Relaxed surfaces of MnTi6Cu4Cd2 (I4/mmm)

Miller indices refer to the conventional cell with roughly a = 3.0 Å, c = 43.7 Å. A slab's termination, or an adsorbate's site, needn't be the most stable one. Unless it was free, the lattice is the bulk crystal's, which may come from another functional.

A (001) slab (2 Cd, 4 Cu, 1 Mn and 6 Ti atoms), relaxed in r2SCAN:
13
Lattice="3.0085 0 0 0 3.0085 0 0 0 34.2774" pbc="T T F"
Cd 0 0 7.26
Cu 1.504 1.504 9.003
Ti 0 0 10.65
Ti 1.504 1.504 12.482
Cu 0 0 14.116
Ti 1.504 1.504 15.734
Mn 0 0 17.139
Ti 1.504 1.504 18.544
Cu 0 0 20.161
Ti 1.504 1.504 21.795
Ti 0 0 23.628
Cu 1.504 1.504 25.275
Cd 0 0 27.018
